Relaxed surfaces of Li2Pd (R-3m)

Miller indices refer to the conventional cell with roughly a = 2.8 Å, c = 19.6 Å. A slab's termination, or an adsorbate's site, needn't be the most stable one. Unless it was free, the lattice is the bulk crystal's, which may come from another functional.

A (0001) slab (4 Li and 2 Pd atoms), relaxed in r2SCAN+rVV10:
6
Lattice="2.8136 0 0 -1.4068 2.4367 0 0 0 24.9329" pbc="T T F"
Li 0 0 7.185
Pd 0 1.624 9.106
Li 1.407 0.812 11.116
Li 0 1.624 13.816
Pd 1.407 0.812 15.827
Li 0 0 17.748
